Relaxed structures from a DFT study of O on N's site next to Zn on Al's site in AlN (P63mc)

They can include metastable forms and reference structures, such as a clean host or a free molecule. Learned potentials proposed many of the starting structures, and made any amorphous part.

A periodic cell (Al149N149OZn, charge +1, net moment 1 μB), relaxed in HSE06:
300
Lattice="15.5237 0 0 -7.7618 13.4439 0 0 0 14.9044" pbc="T T T"
Al 3.084 1.76 0.007
Al -1.562 4.482 -0.001
Al 1.52 4.479 0.004
Al -0.004 7.172 -0.001
Al 3.09 7.198 0.004
Al 6.227 7.204 0.007
Al 1.546 9.867 -0.001
Al 7.768 9.868 0
Al -6.215 12.538 0
N -0.002 1.792 1.898
N 3.098 1.783 1.902
N 6.208 1.807 1.871
N 9.312 1.794 1.893
N 12.416 1.794 1.896
N -1.561 4.483 1.897
N 1.538 4.483 1.901
N 7.748 4.475 1.871
N 10.86 4.482 1.894
N -3.108 7.171 1.895
N -0.004 7.172 1.897
N 3.095 7.181 1.901
N 6.214 7.181 1.902
N 9.309 7.167 1.893
N -4.658 9.859 1.895
N -1.555 9.861 1.895
N 1.546 9.865 1.897
N 4.656 9.86 1.898
N 7.764 9.861 1.897
N -6.211 12.544 1.897
N 3.102 12.549 1.896
N 6.209 12.548 1.896
N -3.105 12.553 1.893
N -0.004 12.552 1.894
N 4.645 4.488 2.044
Al 1.54 0.885 2.488
Al 4.652 0.894 2.485
Al 7.767 0.893 2.482
Al 10.868 0.895 2.484
Al 13.967 0.895 2.483
Al -0.017 3.583 2.486
Al 3.046 3.556 2.496
Al 6.245 3.564 2.507
Al 9.319 3.582 2.482
Al 12.414 3.584 2.484
Al -1.557 6.276 2.484
Al 1.543 6.279 2.488
Al 4.652 6.338 2.496
Al 7.76 6.279 2.485
Al 10.866 6.275 2.483
Al -3.106 8.963 2.483
Al -0.004 8.965 2.484
Al 3.098 8.978 2.486
Al 6.212 8.978 2.488
Al 9.314 8.964 2.483
Al -4.658 11.65 2.483
Al -1.554 11.65 2.483
Al 1.55 11.655 2.484
Al 4.656 11.655 2.483
Al 7.76 11.652 2.485
N 1.55 0.896 4.384
N 4.659 0.9 4.379
N 7.755 0.902 4.376
N 10.862 0.898 4.38
N 13.969 0.897 4.38
N -0.004 3.585 4.383
N 3.101 3.585 4.388
N 6.205 3.587 4.388
N 9.306 3.588 4.376
N 12.414 3.585 4.381
N -1.555 6.274 4.381
N 1.55 6.275 4.384
N 4.655 6.276 4.388
N 7.759 6.27 4.379
N 10.864 6.274 4.379
N -3.106 8.963 4.38
N -0.002 8.964 4.381
N 3.102 8.965 4.383
N 6.208 8.964 4.384
N 9.313 8.962 4.38
N -4.657 11.653 4.38
N -1.554 11.653 4.379
N 1.549 11.655 4.381
N 4.655 11.653 4.38
N 7.76 11.652 4.382
Al -0.005 1.792 4.97
Al 3.102 1.785 4.974
Al 6.206 1.786 4.981
Al 9.312 1.793 4.968
Al 12.417 1.793 4.967
Al -1.558 4.483 4.969
Al 1.541 4.486 4.975
Al 4.65 4.485 4.978
Al 7.766 4.487 4.981
Al 10.865 4.483 4.967
Al -3.106 7.171 4.967
Al -0.005 7.173 4.969
Al 3.094 7.177 4.975
Al 6.214 7.176 4.974
Al 9.315 7.172 4.968
Al -4.658 9.859 4.967
Al -1.555 9.859 4.967
Al 1.548 9.862 4.969
Al 4.655 9.862 4.97
Al 7.762 9.861 4.969
Al -6.211 12.545 4.969
Al -3.106 12.545 4.968
Al -0.003 12.548 4.967
Al 3.103 12.549 4.967
Al 6.207 12.548 4.968
N -0.001 1.793 6.866
N 3.105 1.794 6.87
N 6.208 1.796 6.874
N 9.312 1.794 6.865
N 12.417 1.793 6.864
N -1.554 4.482 6.865
N 1.553 4.481 6.87
N 4.657 4.481 6.873
N 7.758 4.48 6.874
N 10.863 4.481 6.865
N -3.106 7.17 6.864
N 0 7.17 6.866
N 3.105 7.169 6.87
N 6.208 7.169 6.87
N 9.312 7.169 6.865
N -4.658 9.859 6.864
N -1.553 9.859 6.864
N 1.551 9.859 6.865
N 4.656 9.859 6.866
N 7.761 9.859 6.865
N -6.21 12.548 6.865
N -3.105 12.549 6.865
N 3.103 12.548 6.864
N 6.208 12.548 6.865
N -0.002 12.55 6.865
Al 10.867 0.896 7.45
Al 1.548 0.895 7.452
Al 4.655 0.893 7.456
Al 7.763 0.895 7.454
Al 13.97 0.896 7.451
Al -0.003 3.584 7.453
Al 3.103 3.585 7.46
Al 6.207 3.586 7.465
Al 9.316 3.584 7.454
Al 12.418 3.585 7.45
Al -1.554 6.274 7.452
Al 1.549 6.275 7.455
Al 4.656 6.275 7.46
Al 7.763 6.277 7.456
Al 10.867 6.274 7.451
Al -3.105 8.963 7.45
Al -0.001 8.963 7.452
Al 3.104 8.966 7.453
Al 6.209 8.966 7.452
Al 9.314 8.964 7.45
Al -4.658 11.65 7.45
Al -1.553 11.65 7.451
Al 1.552 11.652 7.45
Al 4.656 11.653 7.451
Al 7.76 11.652 7.45
N 1.552 0.896 9.349
N 10.867 0.896 9.348
N 13.971 0.896 9.348
N 12.419 3.584 9.348
N -1.552 6.274 9.349
N 10.867 6.274 9.348
N -3.105 8.962 9.348
N 0 8.962 9.349
N 6.209 8.963 9.349
N 9.315 8.962 9.348
N -4.657 11.651 9.348
N -1.552 11.65 9.348
N 1.553 11.651 9.348
N 4.657 11.651 9.348
N 7.761 11.651 9.347
N 4.658 0.895 9.354
N 7.762 0.895 9.353
N 0.001 3.584 9.351
N 3.108 3.586 9.362
N 6.209 3.585 9.371
N 9.315 3.585 9.353
N 1.553 6.273 9.353
N 4.658 6.27 9.362
N 7.763 6.273 9.354
N 3.105 8.962 9.351
Al -0.001 1.791 9.935
Al 3.101 1.787 9.933
Al 6.21 1.784 9.932
Al 9.318 1.79 9.933
Al 12.42 1.792 9.933
Al -1.553 4.482 9.934
Al 1.549 4.481 9.937
Al 4.655 4.482 9.948
Al 7.77 4.484 9.932
Al 10.871 4.483 9.932
Al -3.103 7.171 9.933
Al -0.001 7.17 9.936
Al 3.102 7.173 9.937
Al 6.212 7.175 9.933
Al 9.319 7.173 9.934
Al -4.656 9.858 9.933
Al -1.552 9.857 9.933
Al 1.552 9.858 9.934
Al 4.657 9.86 9.935
Al 7.763 9.86 9.933
Al -6.211 12.545 9.933
Al -3.105 12.542 9.934
Al 0.001 12.542 9.932
Al 3.106 12.546 9.933
Al 6.209 12.547 9.934
N 0.001 1.792 11.834
N 3.104 1.784 11.831
N 6.212 1.787 11.844
N 9.317 1.791 11.832
N 12.42 1.792 11.831
N -1.552 4.482 11.831
N 1.553 4.481 11.837
N 7.767 4.481 11.844
N 10.87 4.482 11.831
N -3.104 7.17 11.832
N 0.001 7.169 11.835
N 3.105 7.169 11.837
N 6.216 7.174 11.831
N 9.317 7.17 11.834
N -4.656 9.858 11.832
N -1.552 9.857 11.832
N 1.552 9.858 11.831
N 4.658 9.858 11.834
N 7.765 9.859 11.83
N -6.209 12.544 11.83
N -3.104 12.545 11.834
N 0.001 12.544 11.831
N 3.105 12.546 11.831
N 6.21 12.547 11.832
N 4.667 4.475 11.877
Al 1.547 0.888 12.419
Al 4.651 0.887 12.411
Al 7.774 0.885 12.411
Al 10.873 0.892 12.416
Al 13.971 0.894 12.418
Al -0.005 3.583 12.42
Al 3.091 3.569 12.417
Al 6.23 3.573 12.357
Al 9.33 3.58 12.411
Al 12.422 3.583 12.416
Al -1.552 6.273 12.418
Al 1.551 6.274 12.422
Al 4.664 6.293 12.417
Al 7.766 6.283 12.411
Al 10.871 6.275 12.416
Al -3.104 8.962 12.417
Al 0 8.962 12.418
Al 3.104 8.968 12.42
Al 6.213 8.971 12.419
Al 9.316 8.965 12.416
Al -4.659 11.648 12.416
Al -1.551 11.647 12.416
Al 1.555 11.649 12.416
Al 4.658 11.652 12.418
Al 7.762 11.651 12.416
N 1.541 0.877 14.317
N 4.663 0.909 14.314
N 7.77 0.894 14.311
N 10.869 0.894 14.314
N 13.969 0.894 14.316
N 3.015 3.514 14.314
O 6.346 3.506 14.257
N -0.019 3.582 14.317
N 9.32 3.579 14.312
N 12.415 3.583 14.314
N -1.554 6.274 14.317
N 1.555 6.272 14.323
N 7.754 6.262 14.314
N 10.865 6.272 14.315
N 4.673 6.386 14.314
N -3.105 8.963 14.315
N -0.001 8.964 14.317
N 3.098 8.98 14.317
N 6.22 8.981 14.317
N 9.314 8.961 14.316
N -4.656 11.652 14.316
N -1.552 11.653 14.315
N 1.552 11.655 14.314
N 4.657 11.654 14.316
N 7.761 11.652 14.315
Zn 4.549 4.544 14.836
Al 6.224 1.741 14.898
Al -0.005 1.788 14.902
Al 9.327 1.785 14.902
Al 12.421 1.791 14.902
Al 7.813 4.494 14.898
Al 10.875 4.482 14.901
Al -3.105 7.172 14.902
Al 9.319 7.172 14.9
Al -4.656 9.858 14.902
Al -1.554 9.858 14.902
Al 4.658 9.865 14.902
Al -3.105 12.541 14.901
Al 0.003 12.539 14.901
Al 3.107 12.546 14.902
Al 6.209 12.547 14.902

A periodic cell (Al149N149OZn), relaxed in HSE06:
300
Lattice="15.5237 0 0 -7.7618 13.4439 0 0 0 14.9044" pbc="T T T"
Al 3.088 1.793 0.002
Al 6.221 1.755 0.001
Al 9.324 1.787 0.001
Al 12.422 1.791 -0.001
Al -1.559 4.482 0
Al 7.8 4.489 0.001
Al 10.872 4.482 0
Al -3.106 7.171 -0.001
Al 6.201 7.184 0.002
Al -4.658 9.859 -0.001
Al -1.555 9.859 -0.001
Al 1.548 9.864 0
Al 7.763 9.864 0.002
Al -6.213 12.543 0.002
Al 0.002 12.542 0
Al 3.107 12.545 -0.001
Al 6.21 12.547 -0.001
Zn 4.528 4.556 0.064
N -0.001 1.792 1.897
N 3.102 1.791 1.902
N 6.213 1.808 1.879
N 9.315 1.792 1.897
N 12.418 1.793 1.898
N -1.557 4.482 1.899
N 1.551 4.48 1.9
N 7.75 4.47 1.88
N 10.862 4.481 1.897
N -3.108 7.17 1.897
N -0.001 7.17 1.898
N 3.105 7.172 1.9
N 6.209 7.173 1.902
N 9.309 7.165 1.896
N -4.658 9.859 1.897
N -1.555 9.861 1.897
N 1.549 9.862 1.899
N 4.657 9.859 1.897
N 7.763 9.86 1.9
N -6.21 12.546 1.9
N 3.104 12.548 1.897
N 6.209 12.547 1.898
N -3.104 12.554 1.896
N -0.002 12.552 1.897
N 4.665 4.477 2.035
Al 1.551 0.896 2.485
Al 4.654 0.904 2.483
Al 7.763 0.898 2.484
Al 10.868 0.895 2.485
Al 13.972 0.896 2.483
Al -0.001 3.586 2.483
Al 3.102 3.583 2.504
Al 6.204 3.588 2.52
Al 9.312 3.583 2.484
Al 12.417 3.585 2.485
Al -1.553 6.274 2.483
Al 1.555 6.272 2.482
Al 4.657 6.276 2.505
Al 7.753 6.272 2.483
Al 10.864 6.274 2.483
Al -3.106 8.963 2.483
Al -0.001 8.962 2.483
Al 3.103 8.962 2.483
Al 6.209 8.964 2.485
Al 9.312 8.961 2.483
Al -4.657 11.653 2.483
Al -1.554 11.653 2.483
Al 1.552 11.652 2.485
Al 4.657 11.651 2.483
Al 7.761 11.651 2.485
N 1.551 0.894 4.384
N 4.661 0.9 4.382
N 7.76 0.897 4.381
N 10.865 0.897 4.382
N 13.97 0.896 4.381
N -0.004 3.585 4.382
N 3.092 3.578 4.405
N 6.223 3.577 4.41
N 9.312 3.586 4.381
N 12.416 3.585 4.382
N -1.555 6.274 4.381
N 1.551 6.274 4.383
N 4.656 6.288 4.405
N 7.761 6.268 4.382
N 10.865 6.274 4.381
N -3.106 8.963 4.381
N -0.002 8.964 4.381
N 3.102 8.966 4.382
N 6.21 8.964 4.384
N 9.314 8.961 4.381
N -4.656 11.652 4.381
N -1.553 11.652 4.381
N 1.551 11.654 4.382
N 4.656 11.652 4.381
N 7.761 11.651 4.382
Al -0.001 1.793 4.967
Al 3.102 1.79 4.974
Al 6.211 1.789 4.983
Al 9.313 1.793 4.969
Al 12.419 1.792 4.968
Al -1.554 4.482 4.966
Al 1.547 4.482 4.973
Al 4.654 4.482 4.958
Al 7.765 4.481 4.983
Al 10.866 4.482 4.968
Al -3.106 7.17 4.967
Al -0.001 7.17 4.965
Al 3.101 7.174 4.973
Al 6.21 7.173 4.974
Al 9.313 7.169 4.967
Al -4.658 9.859 4.967
Al -1.553 9.859 4.967
Al 1.551 9.86 4.966
Al 4.656 9.859 4.967
Al 7.762 9.86 4.967
Al -6.211 12.547 4.967
Al -3.105 12.549 4.967
Al -0.001 12.547 4.968
Al 3.104 12.547 4.968
Al 6.209 12.548 4.967
N -0.002 1.792 6.864
N 3.105 1.789 6.872
N 6.21 1.79 6.878
N 9.313 1.793 6.868
N 12.418 1.792 6.865
N -1.555 4.482 6.864
N 1.548 4.482 6.87
N 4.658 4.481 6.865
N 7.764 4.482 6.878
N 10.865 4.481 6.866
N -3.106 7.17 6.865
N -0.003 7.171 6.863
N 3.101 7.172 6.87
N 6.213 7.171 6.872
N 9.314 7.17 6.865
N -4.658 9.859 6.865
N -1.554 9.859 6.865
N 1.55 9.86 6.864
N 4.656 9.86 6.864
N 7.762 9.859 6.865
N -6.21 12.546 6.865
N -3.105 12.547 6.865
N -0.001 12.548 6.866
N 3.104 12.548 6.866
N 6.209 12.548 6.865
Al 3.104 3.586 7.448
Al 4.656 6.273 7.448
Al 1.55 0.895 7.451
Al 4.655 0.893 7.456
Al 7.763 0.894 7.456
Al 10.867 0.896 7.451
Al 13.971 0.896 7.451
Al -0.003 3.585 7.451
Al 6.207 3.586 7.454
Al 9.316 3.584 7.456
Al 12.419 3.585 7.451
Al -1.553 6.274 7.45
Al 1.549 6.275 7.451
Al 7.763 6.276 7.456
Al 10.866 6.274 7.451
Al -3.106 8.963 7.451
Al -0.001 8.963 7.45
Al 3.104 8.965 7.451
Al 6.209 8.965 7.451
Al 9.314 8.963 7.451
Al -4.658 11.651 7.451
Al -1.553 11.651 7.451
Al 1.552 11.651 7.451
Al 4.657 11.651 7.451
Al 7.761 11.651 7.451
N 1.549 0.895 9.347
N 10.867 0.896 9.35
N 13.971 0.896 9.349
N -0.003 3.583 9.347
N 3.105 3.586 9.349
N 12.418 3.585 9.349
N -1.554 6.274 9.348
N 1.549 6.276 9.345
N 4.656 6.272 9.349
N 10.866 6.274 9.35
N -3.106 8.963 9.349
N -0.001 8.963 9.348
N 3.104 8.966 9.347
N 6.209 8.965 9.347
N 9.314 8.963 9.349
N -4.658 11.651 9.349
N -1.553 11.651 9.35
N 1.552 11.651 9.349
N 4.657 11.652 9.349
N 7.761 11.651 9.348
N 4.658 0.894 9.352
N 7.763 0.895 9.355
N 6.209 3.585 9.36
N 9.316 3.584 9.355
N 7.764 6.274 9.352
Al -0.001 1.793 9.936
Al 3.101 1.791 9.93
Al 6.209 1.788 9.932
Al 9.317 1.791 9.936
Al 12.42 1.792 9.935
Al -1.552 4.482 9.935
Al 1.549 4.483 9.93
Al 4.653 4.483 9.94
Al 7.765 4.484 9.932
Al 10.87 4.482 9.935
Al -3.104 7.17 9.935
Al -0.001 7.17 9.936
Al 3.101 7.172 9.93
Al 6.209 7.173 9.93
Al 9.315 7.172 9.936
Al -4.658 9.859 9.935
Al -1.553 9.858 9.935
Al 1.552 9.858 9.935
Al 4.656 9.859 9.936
Al 7.761 9.86 9.935
Al -6.211 12.548 9.935
Al -3.106 12.545 9.936
Al 0 12.544 9.935
Al 3.105 12.546 9.935
Al 6.209 12.547 9.935
N 0 1.793 11.834
N 3.103 1.785 11.82
N 6.211 1.791 11.84
N 9.316 1.791 11.835
N 12.419 1.793 11.833
N -1.555 4.482 11.832
N 1.546 4.485 11.82
N 7.764 4.481 11.84
N 10.868 4.482 11.833
N -3.106 7.17 11.834
N -0.003 7.171 11.833
N 3.098 7.173 11.82
N 6.215 7.174 11.82
N 9.315 7.17 11.835
N -4.658 9.859 11.834
N -1.554 9.859 11.834
N 1.55 9.86 11.832
N 4.657 9.858 11.834
N 7.763 9.86 11.832
N -6.21 12.546 11.832
N -3.105 12.547 11.835
N 0 12.546 11.833
N 3.105 12.547 11.833
N 6.209 12.547 11.833
N 4.665 4.477 11.851
Al 1.552 0.895 12.421
Al 4.648 0.896 12.412
Al 7.768 0.89 12.415
Al 10.871 0.893 12.419
Al 13.973 0.896 12.42
Al 0 3.587 12.42
Al 3.091 3.578 12.422
Al 6.217 3.581 12.369
Al 9.323 3.582 12.415
Al 12.421 3.585 12.419
Al -1.552 6.274 12.42
Al 1.553 6.273 12.418
Al 4.656 6.289 12.422
Al 7.757 6.281 12.412
Al 10.867 6.275 12.42
Al -3.105 8.963 12.419
Al 0 8.962 12.42
Al 3.103 8.961 12.42
Al 6.21 8.963 12.421
Al 9.313 8.964 12.419
Al -1.553 11.65 12.42
Al 1.554 11.649 12.419
Al 4.658 11.65 12.42
Al -4.66 11.651 12.419
Al 7.762 11.651 12.42
O 6.366 3.495 14.245
N 1.545 0.879 14.318
N 4.664 0.913 14.314
N 7.768 0.894 14.315
N 10.869 0.894 14.317
N 13.97 0.895 14.318
N 3.01 3.523 14.277
N -0.022 3.584 14.317
N 9.319 3.58 14.315
N 12.414 3.584 14.317
N -1.556 6.275 14.318
N 1.551 6.274 14.317
N 7.75 6.259 14.314
N 10.863 6.273 14.318
N 4.663 6.387 14.277
N -3.107 8.963 14.317
N -0.003 8.965 14.318
N 3.094 8.981 14.317
N 6.22 8.977 14.318
N 9.313 8.96 14.318
N -4.656 11.653 14.318
N -1.553 11.655 14.318
N 1.551 11.656 14.317
N 4.657 11.653 14.318
N 7.762 11.651 14.317
Al 0 1.792 14.901
Al 1.539 4.472 14.9
Al 0.001 7.169 14.903
Al 3.106 7.186 14.9
Al 9.31 7.169 14.902
Al 4.657 9.859 14.901
Al -3.106 12.551 14.902

A periodic cell (Al149N149OZn, charge +1, net moment 1 μB), relaxed in DD-r2SCAN (23.6% exact exchange):
300
Lattice="15.468 0 0 -7.734 13.3956 0 0 0 14.8518" pbc="T T T"
Al 3.074 1.755 0.007
Al -1.556 4.466 -0.001
Al 1.518 4.462 0.003
Al -0.003 7.146 -0.001
Al 3.081 7.17 0.003
Al 6.204 7.176 0.007
Al 1.542 9.83 -0.001
Al 7.74 9.832 0
Al -6.192 12.493 0
N -0.002 1.786 1.892
N 3.087 1.775 1.896
N 6.187 1.8 1.865
N 9.279 1.787 1.888
N 12.372 1.787 1.89
N -1.555 4.467 1.891
N 1.532 4.467 1.894
N 7.722 4.458 1.865
N 10.822 4.466 1.888
N -3.097 7.145 1.889
N -0.003 7.146 1.891
N 9.276 7.141 1.887
N 3.084 7.155 1.894
N 6.193 7.155 1.896
N -4.641 9.823 1.889
N -1.549 9.825 1.889
N 1.541 9.829 1.891
N 4.64 9.825 1.892
N 7.737 9.826 1.891
N -6.188 12.498 1.891
N -3.093 12.508 1.887
N -0.004 12.507 1.888
N 3.091 12.504 1.89
N 6.187 12.503 1.89
N 4.631 4.47 2.053
Al 1.535 0.881 2.48
Al 4.635 0.891 2.478
Al 7.74 0.888 2.474
Al 10.829 0.892 2.476
Al 13.918 0.892 2.475
Al 3.028 3.539 2.489
Al 6.233 3.545 2.503
Al -0.017 3.57 2.478
Al 9.288 3.569 2.474
Al 12.371 3.572 2.476
Al -1.551 6.253 2.475
Al 1.539 6.256 2.48
Al 4.636 6.325 2.489
Al 7.733 6.256 2.478
Al 10.828 6.253 2.475
Al -3.095 8.931 2.475
Al -0.004 8.933 2.475
Al 3.086 8.946 2.478
Al 6.191 8.946 2.48
Al 9.282 8.931 2.475
Al -4.641 11.608 2.475
Al -1.548 11.608 2.475
Al 1.545 11.613 2.476
Al 4.639 11.613 2.475
Al 7.732 11.61 2.477
N 1.546 0.893 4.369
N 4.643 0.897 4.365
N 7.727 0.898 4.362
N 10.823 0.895 4.365
N 13.919 0.894 4.365
N -0.003 3.572 4.368
N 3.091 3.572 4.371
N 6.183 3.574 4.372
N 9.272 3.575 4.362
N 12.37 3.573 4.366
N 7.732 6.247 4.365
N -1.549 6.252 4.366
N 1.545 6.252 4.369
N 4.639 6.253 4.371
N 10.825 6.251 4.365
N -3.095 8.931 4.365
N -0.001 8.932 4.366
N 3.092 8.932 4.368
N 6.186 8.931 4.369
N 9.28 8.929 4.365
N -4.64 11.611 4.365
N -1.548 11.611 4.365
N 1.544 11.613 4.366
N 4.638 11.611 4.365
N 7.733 11.61 4.367
Al -0.004 1.785 4.953
Al 3.091 1.779 4.958
Al 6.184 1.779 4.966
Al 9.279 1.787 4.952
Al 12.373 1.786 4.951
Al -1.551 4.467 4.952
Al 1.536 4.47 4.958
Al 4.634 4.469 4.964
Al 7.738 4.471 4.966
Al 10.826 4.467 4.951
Al -3.095 7.145 4.95
Al -0.005 7.147 4.952
Al 6.192 7.15 4.958
Al 9.282 7.146 4.952
Al 3.084 7.151 4.958
Al -4.641 9.823 4.95
Al -1.548 9.824 4.95
Al 1.543 9.826 4.952
Al 4.639 9.827 4.953
Al 7.735 9.825 4.953
Al -6.189 12.5 4.953
Al -3.094 12.5 4.952
Al -0.002 12.503 4.951
Al 3.092 12.504 4.951
Al 6.185 12.503 4.951
N -0.001 1.786 6.842
N 3.094 1.788 6.847
N 9.278 1.787 6.842
N 12.373 1.786 6.841
N -1.548 4.465 6.842
N 1.548 4.464 6.846
N 4.64 4.465 6.85
N 10.824 4.465 6.841
N -3.095 7.144 6.841
N 0 7.144 6.842
N 3.095 7.143 6.846
N 6.186 7.143 6.847
N 9.279 7.143 6.841
N -4.641 9.823 6.84
N -1.547 9.824 6.841
N 1.546 9.824 6.842
N 4.639 9.824 6.842
N 7.734 9.823 6.842
N -6.187 12.503 6.842
N -3.094 12.504 6.841
N -0.001 12.505 6.841
N 3.093 12.503 6.841
N 6.186 12.503 6.841
N 6.186 1.79 6.851
N 7.73 4.464 6.851
Al 1.543 0.891 7.426
Al 4.638 0.89 7.431
Al 7.736 0.891 7.43
Al 10.828 0.892 7.425
Al 13.92 0.892 7.426
Al -0.003 3.571 7.428
Al 3.092 3.572 7.436
Al 6.185 3.573 7.441
Al 9.283 3.571 7.43
Al 12.374 3.572 7.425
Al -1.548 6.252 7.426
Al 1.544 6.253 7.43
Al 4.639 6.253 7.436
Al 7.735 6.254 7.431
Al 10.828 6.252 7.425
Al -3.094 8.93 7.425
Al -0.001 8.931 7.426
Al 3.093 8.933 7.428
Al 6.187 8.934 7.426
Al 9.281 8.931 7.425
Al -4.641 11.608 7.425
Al -1.547 11.609 7.425
Al 1.547 11.61 7.425
Al 4.64 11.611 7.426
Al 7.733 11.61 7.425
N 1.546 0.892 9.316
N 4.641 0.891 9.322
N 7.734 0.892 9.321
N 10.828 0.892 9.316
N 13.921 0.893 9.316
N 0.001 3.571 9.318
N 3.097 3.573 9.331
N 6.186 3.573 9.34
N 9.281 3.572 9.321
N 12.375 3.572 9.316
N 4.641 6.247 9.331
N -1.546 6.251 9.317
N 1.547 6.251 9.32
N 7.735 6.251 9.322
N 10.828 6.251 9.317
N -3.093 8.93 9.316
N 0 8.93 9.317
N 3.094 8.93 9.318
N 6.187 8.931 9.316
N 9.281 8.93 9.316
N -4.64 11.609 9.316
N -1.547 11.609 9.317
N 1.547 11.609 9.316
N 4.641 11.609 9.316
N 7.734 11.609 9.315
Al -0.001 1.785 9.901
Al 3.09 1.781 9.9
Al 6.188 1.777 9.899
Al 9.285 1.783 9.899
Al 12.376 1.785 9.899
Al -1.547 4.466 9.9
Al 1.543 4.466 9.903
Al 4.637 4.467 9.917
Al 7.742 4.469 9.899
Al 10.833 4.466 9.898
Al -3.092 7.145 9.899
Al -0.001 7.145 9.902
Al 3.091 7.147 9.903
Al 6.19 7.15 9.9
Al 9.285 7.147 9.9
Al -4.64 9.823 9.899
Al -1.547 9.821 9.899
Al 1.546 9.823 9.9
Al 4.641 9.825 9.901
Al 7.735 9.825 9.899
Al -6.188 12.5 9.899
Al -3.094 12.497 9.9
Al 0.001 12.497 9.898
Al 3.095 12.501 9.899
Al 6.187 12.502 9.9
N 0.001 1.785 11.793
N 3.093 1.777 11.789
N 6.19 1.781 11.804
N 9.283 1.784 11.791
N 12.375 1.786 11.79
N -1.547 4.466 11.79
N 1.546 4.465 11.795
N 4.65 4.46 11.841
N 7.739 4.465 11.804
N 10.831 4.466 11.79
N -3.092 7.144 11.791
N 0.001 7.143 11.794
N 3.093 7.145 11.795
N 6.194 7.149 11.789
N 9.283 7.144 11.793
N -4.639 9.822 11.791
N -1.546 9.822 11.791
N 1.546 9.823 11.79
N 4.641 9.823 11.793
N 7.737 9.824 11.789
N -6.186 12.499 11.789
N -3.092 12.5 11.793
N 0.001 12.499 11.79
N 3.094 12.501 11.79
N 6.188 12.502 11.791
Al 6.208 3.56 12.313
Al 1.541 0.885 12.376
Al 4.634 0.884 12.368
Al 7.746 0.882 12.368
Al 10.834 0.889 12.373
Al 13.921 0.891 12.375
Al -0.005 3.57 12.377
Al 3.076 3.555 12.376
Al 9.297 3.567 12.368
Al 12.378 3.571 12.373
Al -1.546 6.251 12.375
Al 1.546 6.251 12.379
Al 4.646 6.275 12.376
Al 7.738 6.261 12.368
Al 10.832 6.252 12.373
Al -3.093 8.93 12.374
Al 0 8.93 12.375
Al 3.093 8.935 12.377
Al 6.191 8.939 12.376
Al 9.282 8.933 12.373
Al -4.642 11.606 12.373
Al -1.546 11.605 12.373
Al 1.55 11.607 12.373
Al 4.642 11.61 12.375
Al 7.734 11.609 12.373
O 6.321 3.495 14.211
N 1.537 0.874 14.267
N 4.647 0.906 14.264
N 7.742 0.892 14.262
N 10.83 0.891 14.265
N 13.919 0.891 14.266
N 3.007 3.502 14.264
N -0.018 3.569 14.267
N 9.286 3.566 14.262
N 12.371 3.57 14.265
N 1.55 6.249 14.272
N 7.726 6.239 14.264
N 10.826 6.249 14.266
N -1.548 6.251 14.267
N 4.658 6.361 14.264
N -3.094 8.93 14.266
N -0.001 8.931 14.267
N 3.087 8.947 14.267
N 6.198 8.948 14.267
N 9.281 8.928 14.266
N -4.639 11.61 14.266
N -1.546 11.612 14.266
N 1.547 11.613 14.265
N 4.641 11.612 14.266
N 7.734 11.61 14.265
Zn 4.545 4.52 14.748
Al 6.201 1.734 14.846
Al 7.786 4.479 14.846
Al 10.837 4.466 14.849
Al 9.286 7.147 14.849
Al -3.093 12.496 14.849
Al 0.004 12.494 14.849
Al -0.004 1.782 14.85
Al 9.294 1.778 14.85
Al 12.377 1.784 14.85
Al -3.093 7.146 14.85
Al -4.639 9.822 14.85
Al -1.548 9.822 14.85
Al 4.642 9.829 14.85
Al 3.096 12.501 14.85
Al 6.187 12.502 14.85
